Relaxed point defects in CdSeZn3S3 (R3m)

Each is one defect in a periodic cell, named by the atoms that it adds and removes. Nearby atoms may have rearranged, and its site needn't be the most stable one. Unless it was free, the lattice is the bulk crystal's, which may come from another functional.

P in place of one S atom (Cd6PS17Se6Zn18, charge +1), relaxed in r2SCAN:
48
Lattice="0 -9.1245 -3.2106 7.9021 4.5623 -3.2106 3.951 -6.8434 9.6319" pbc="T T T"
S 3.996 -4.772 -4.075
S 6.137 -1.081 -4.068
S 1.954 -7.694 -3.838
Se 7.923 -4.588 -3.84
S 7.646 2.151 -3.827
Zn 5.915 -5.785 -3.198
Zn 7.97 -2.251 -3.198
Zn 2.011 -5.541 -3.056
Zn 5.794 1.031 -3.078
Se 3.3 -1.905 -1.173
S 3.946 -9.248 -0.84
S 6.032 -5.716 -0.825
S 9.831 -5.649 -0.82
S 8.011 -2.384 -0.827
Se 7.935 -9.144 -0.707
S 1.913 -5.562 -0.721
S 5.76 1.128 -0.748
Cd 7.917 0.036 -0.078
Zn 2.052 -10.311 0.04
Cd 3.923 -6.857 0.01
Zn 7.982 -6.815 -0.023
Zn 6.366 -3.662 0.072
Zn 9.909 -3.501 0.094
Zn 1.74 -3.365 0.059
Zn 3.777 0.186 0.053
S 6.062 -10.326 2.29
S 8.01 -6.925 2.341
S 5.804 -3.371 2.271
S 9.772 -10.201 2.382
S 2.127 -3.364 2.374
S 10.007 -3.382 2.44
Se 4.061 -6.901 2.631
Zn 6.115 -8.102 2.681
Zn 5.895 -1.181 3.126
Cd 3.975 -11.441 3.189
Zn 7.961 -11.44 3.194
Cd 11.829 -11.391 3.208
Zn 9.944 -8.019 3.201
Cd 7.893 -4.534 3.181
Zn 9.951 -1.182 3.239
Zn 3.979 -4.523 3.257
S 3.98 -4.705 5.609
Se 7.805 -4.627 5.74
Se 3.972 -11.297 5.757
Cd 8.019 -9.19 5.772
P 6.001 -8.025 6.552
Zn 3.917 -9.057 6.697
Zn 5.84 -5.706 6.681

P in place of one S atom (Cd6PS17Se6Zn18, charge +3), loosely relaxed in r2SCAN:
48
Lattice="0 -9.1245 -3.2106 7.9021 4.5623 -3.2106 3.951 -6.8434 9.6319" pbc="T T T"
S 3.971 -4.843 -4.124
Se 7.922 -4.567 -3.902
S 2.055 -7.651 -3.723
Zn 5.933 -5.723 -3.2
Zn 7.927 -2.235 -3.208
Zn 2.007 -5.484 -3.014
Zn 5.473 0.782 -2.934
S 5.965 -5.681 -0.86
S 7.922 -2.384 -0.885
S 9.768 -5.682 -0.835
Se 3.826 -1.878 -0.827
S 5.859 1.195 -0.758
S 3.964 -9.176 -0.697
Se 7.893 -9.136 -0.715
S 1.857 -5.486 -0.712
Zn 7.887 -6.803 -0.072
Cd 7.948 -0.019 -0.067
Zn 2.042 -10.261 0.047
Zn 6.196 -3.584 -0.014
Zn 9.799 -3.52 -0.032
Cd 3.88 -6.771 0.062
Zn 2.145 -3.408 0.175
Zn 3.919 0.354 0.268
S 5.687 -3.347 2.225
S 6.008 -10.381 2.304
S 7.898 -6.966 2.301
S 9.756 -3.324 2.318
S 9.717 -10.256 2.363
S 2.119 -3.339 2.453
Zn 5.994 -8.147 2.581
Se 3.982 -6.911 2.666
Cd 3.896 -11.522 3.075
Zn 9.785 -8.065 3.129
Cd 7.683 -4.591 3.08
Zn 7.897 -11.455 3.166
Zn 5.894 -1.206 3.151
Zn 9.902 -1.146 3.235
Zn 3.969 -4.554 3.317
S 9.999 -7.92 5.524
Se 3.907 -11.446 5.67
S 4.028 -4.842 5.675
Se 7.823 -4.668 5.673
Cd 8.01 -9.349 5.938
Cd 3.932 -15.802 6.4
Zn 3.321 -9.31 6.359
Zn 5.914 -5.673 6.831
P 6.213 -8.106 7.161
S 4.529 -8.824 8.258

P in place of one S atom (Cd6PS17Se6Zn18, charge +2, atomic moments summing to 0.6 μB), loosely relaxed in r2SCAN:
48
Lattice="0 -9.1245 -3.2106 7.9021 4.5623 -3.2106 3.951 -6.8434 9.6319" pbc="T T T"
S 3.953 -4.786 -4.082
S 6.133 -1.038 -4.063
S 1.958 -7.716 -3.85
Se 7.911 -4.583 -3.826
S 7.68 2.157 -3.841
Zn 5.91 -5.782 -3.192
Zn 7.961 -2.258 -3.175
Zn 1.977 -5.566 -3.055
Zn 5.809 1.073 -3.075
Se 3.231 -1.864 -1.146
S 3.95 -9.258 -0.851
S 6.024 -5.717 -0.83
S 9.819 -5.654 -0.837
S 8.003 -2.384 -0.818
S 5.792 1.142 -0.755
Se 7.946 -9.149 -0.699
S 1.901 -5.595 -0.731
Cd 7.939 0.03 -0.056
Zn 2.046 -10.311 0.031
Cd 3.924 -6.871 0.012
Zn 7.978 -6.82 -0.033
Zn 6.405 -3.693 0.106
Zn 1.71 -3.455 0.098
Zn 9.906 -3.514 0.078
Zn 3.835 0.269 0.079
S 6.04 -10.308 2.285
S 7.995 -6.918 2.338
S 5.812 -3.371 2.28
S 9.771 -10.193 2.378
S 2.14 -3.367 2.376
S 10.028 -3.38 2.429
Zn 6.087 -8.081 2.6
Se 4.04 -6.899 2.621
Zn 5.908 -1.184 3.119
Cd 3.959 -11.443 3.158
Zn 7.94 -11.379 3.176
Cd 11.804 -11.375 3.23
Zn 9.899 -8.024 3.198
Zn 3.998 -4.534 3.248
Cd 7.905 -4.526 3.167
Zn 9.966 -1.182 3.238
S 4 -4.719 5.604
Se 3.951 -11.339 5.736
Se 7.84 -4.58 5.734
Cd 8.247 -9.323 6.104
Zn 3.868 -9.136 6.669
P 5.95 -7.991 6.7
Zn 5.894 -5.62 6.663

P in place of one S atom (Cd12PS35Se12Zn36, charge -1), relaxed in r2SCAN:
96
Lattice="3.951 -2.2811 -12.8426 -3.951 -11.4056 -6.4213 -11.8531 6.8434 0" pbc="T T T"
S -6.036 -10.192 -16.864
S -1.886 -10.199 -16.866
S -7.899 -6.954 -16.875
S -9.991 -3.354 -16.868
Se -11.857 -6.833 -16.711
Se -3.948 -6.843 -16.741
Cd -3.964 -11.394 -16.09
Cd -7.917 -4.552 -16.093
Zn -0.014 -11.333 -16.011
Zn -9.822 -7.992 -16
Zn -5.968 -8.004 -16.015
Zn -1.936 -8.005 -16.008
Zn 1.909 -8.006 -16.011
Zn -3.953 -4.512 -16.018
S -5.821 -7.914 -13.682
S -2.091 -7.914 -13.653
S -11.865 -4.669 -13.657
S -3.953 -4.683 -13.685
S -9.79 -1.073 -13.655
S -7.915 2.171 -13.653
S -9.982 -7.913 -13.647
S -6.038 -1.081 -13.645
S -1.898 -1.093 -13.646
Se -7.916 -4.552 -13.513
Se -0.006 -4.556 -13.502
Cd -7.881 -9.087 -12.852
Cd -0.016 -9.114 -12.876
Zn -3.974 -9.052 -12.789
Zn -13.786 -5.716 -12.795
Zn -9.926 -5.711 -12.788
Zn -2.046 -5.717 -12.788
Cd -3.972 -2.313 -12.85
Zn -7.919 -2.232 -12.789
Zn -0.013 -2.215 -12.802
Zn -9.842 1.116 -12.795
Zn -5.989 1.114 -12.797
Zn -1.933 1.098 -12.792
Zn -5.87 -5.726 -12.714
S -3.942 -9.246 -10.436
S -9.813 -5.645 -10.444
P -6.044 -5.632 -10.441
S -1.864 -5.65 -10.434
S -7.918 -2.361 -10.445
S -0.008 -2.386 -10.443
S -9.984 1.219 -10.44
S -5.831 1.222 -10.438
Se -11.858 -2.277 -10.286
Se -3.954 -2.246 -10.261
Cd -4.038 -6.793 -9.7
Cd -7.911 0.014 -9.667
Zn -5.882 -10.271 -9.604
Zn -2.037 -10.287 -9.595
Zn -7.847 -6.752 -9.614
Zn -0.009 -6.777 -9.595
Zn -9.819 -3.451 -9.614
Zn -5.978 -3.512 -9.613
Zn -1.947 -3.458 -9.602
Zn 1.913 -3.434 -9.591
Zn -3.954 0.08 -9.583
S -6.04 -10.196 -7.237
S -7.931 -6.981 -7.225
S -13.726 -3.363 -7.233
S -9.979 -3.361 -7.245
S -2.09 -3.357 -7.236
S -5.82 -3.325 -7.223
S -11.85 -0.116 -7.234
S -3.949 -0.088 -7.226
S -9.789 3.492 -7.231
Se -3.938 -6.85 -7.085
Se -7.898 0.018 -7.075
Se -0.006 0.005 -7.081
Cd -3.965 -11.391 -6.463
Cd -7.882 -4.573 -6.503
Cd -0.018 -4.557 -6.462
Zn -5.982 -7.986 -6.395
Zn -11.85 -4.505 -6.388
Zn -3.977 -4.511 -6.394
Zn -13.79 -1.161 -6.383
Zn -9.921 -1.169 -6.389
Zn -5.865 -1.152 -6.371
Zn -2.035 -1.162 -6.382
Zn -7.909 2.356 -6.375
S -3.961 -4.671 -4.024
S -9.779 -1.084 -4.032
S -6.042 -1.078 -4.022
S -1.888 -1.079 -4.022
S -7.923 2.162 -4.018
S -9.998 5.759 -4.018
Se -11.862 2.281 -3.868
Se -3.982 2.268 -3.844
Cd -3.968 -2.274 -3.248
Zn -0.021 -2.218 -3.169
Zn -9.84 1.101 -3.156
Zn -5.996 1.108 -3.162
Cd -7.917 4.567 -3.247
Se -7.912 4.555 -0.655

P in place of one S atom (Cd12PS35Se12Zn36, atomic moments summing to 0.6 μB), relaxed in r2SCAN:
96
Lattice="3.951 -2.2811 -12.8426 -3.951 -11.4056 -6.4213 -11.8531 6.8434 0" pbc="T T T"
S -6.027 -10.201 -16.856
S -1.859 -10.208 -16.869
S -7.901 -6.954 -16.855
S -9.969 -3.366 -16.866
Se -3.935 -6.852 -16.72
Se -11.841 -6.847 -16.709
Cd -3.947 -11.399 -16.1
Zn 0.009 -11.354 -16.013
Zn -9.818 -8.01 -15.989
Zn -5.966 -8.009 -16.028
Zn -1.911 -8.016 -16.01
Zn 1.939 -8.015 -16.011
Cd -7.897 -4.567 -16.047
Zn -3.949 -4.516 -16.022
S -5.809 -7.965 -13.683
S -2.066 -7.93 -13.653
S -11.829 -4.679 -13.653
S -3.919 -4.68 -13.675
S -7.896 2.159 -13.652
S -9.977 -7.919 -13.636
S -9.76 -1.102 -13.649
S -6.032 -1.089 -13.635
S -1.881 -1.099 -13.644
Se 0.029 -4.572 -13.509
Se -7.84 -4.6 -13.439
Cd -7.895 -9.111 -12.853
Cd 0.007 -9.127 -12.875
Cd -3.96 -2.297 -12.853
Zn -3.94 -9.089 -12.82
Zn -5.762 -5.814 -12.765
Zn -13.756 -5.735 -12.791
Zn -9.91 -5.727 -12.775
Zn -2.002 -5.727 -12.82
Zn -7.897 -2.243 -12.768
Zn 0.004 -2.23 -12.809
Zn -9.811 1.096 -12.791
Zn -5.972 1.112 -12.794
Zn -1.937 1.088 -12.781
S -3.963 -9.249 -10.458
S -1.858 -5.619 -10.459
S 0.018 -2.395 -10.451
S -9.802 -5.652 -10.42
S -13.938 -5.636 -10.439
P -6.095 -5.608 -10.442
S -7.898 -2.387 -10.414
S -9.979 1.201 -10.438
S -5.83 1.208 -10.434
Se -11.845 -2.283 -10.285
Se -3.94 -2.25 -10.267
Cd -3.917 -6.845 -9.735
Zn -2.021 -10.286 -9.59
Zn -7.891 -6.79 -9.58
Zn 0.004 -6.789 -9.592
Zn -9.818 -3.457 -9.571
Zn -5.948 -3.468 -9.559
Zn -1.919 -3.419 -9.59
Zn 1.936 -3.445 -9.588
Cd -7.903 0.01 -9.65
Zn -3.953 0.078 -9.578
S -6.026 -10.203 -7.232
S -7.933 -6.98 -7.214
S -13.736 -3.355 -7.234
S -9.984 -3.359 -7.217
S -2.075 -3.361 -7.231
S -5.823 -3.328 -7.201
S -11.86 -0.109 -7.236
S -3.94 -0.103 -7.224
S -9.769 3.481 -7.229
Se -11.853 -6.841 -7.063
Se -3.983 -6.823 -7.129
Se -7.903 0.001 -7.062
Se 0.024 -0.018 -7.089
Cd -7.895 -4.57 -6.475
Cd 0 -4.554 -6.456
Zn -5.998 -8.007 -6.383
Zn -11.863 -4.498 -6.371
Zn -3.961 -4.488 -6.381
Zn -13.791 -1.158 -6.39
Zn -9.934 -1.163 -6.371
Zn -2.016 -1.165 -6.385
Zn -5.862 -1.146 -6.356
Zn -7.903 2.339 -6.37
S -3.936 -4.686 -4.025
S -9.781 -1.089 -4.011
S -6.033 -1.084 -4.01
S -1.869 -1.087 -4.026
S -7.915 2.163 -4.011
Se -11.843 2.278 -3.865
Se -3.976 2.26 -3.846
Cd -3.952 -2.283 -3.256
Zn -0.004 -2.228 -3.166
Zn -5.994 1.105 -3.157
Zn -1.945 1.106 -3.168
Cd -7.925 4.558 -3.229
Zn -9.828 1.099 -3.146
Cd -0.005 -0.004 -0.035
